Relaxed structures from a DFT study of gaseous SiClBrI; name: bromochloroiodosilyl radical

They can include metastable forms and fragments. An ion may have rearranged or come apart. Learned potentials proposed many of the starting structures.

The neutral form of SiClBrI (1 Br, 1 Cl, 1 I and 1 Si atoms, doublet), relaxed in ωB97X-D3(BJ):
4
pbc="F F F"
Si -0.421 -0.034 -0.366
Cl 1.075 -1.112 -1.247
Br 0.226 2.068 -0.213
I -0.88 -0.922 1.827

The cation of SiClBrI (1 Br, 1 Cl, 1 I and 1 Si atoms, charge +1, singlet), relaxed in ωB97X-D3(BJ):
4
pbc="F F F"
Si 0.017 -0.019 0.048
Cl 1.56 -0.505 1.153
Br -1.901 -0.268 0.879
I 0.324 0.791 -2.08

The anion of SiClBrI (1 Br, 1 Cl, 1 I and 1 Si atoms, charge -1, singlet), relaxed in ωB97X-D3(BJ):
4
pbc="F F F"
Si 0.796 0.042 0.392
Cl 0.72 -1.115 -1.44
Br -0.185 2.013 -0.45
I -1.331 -0.94 1.498
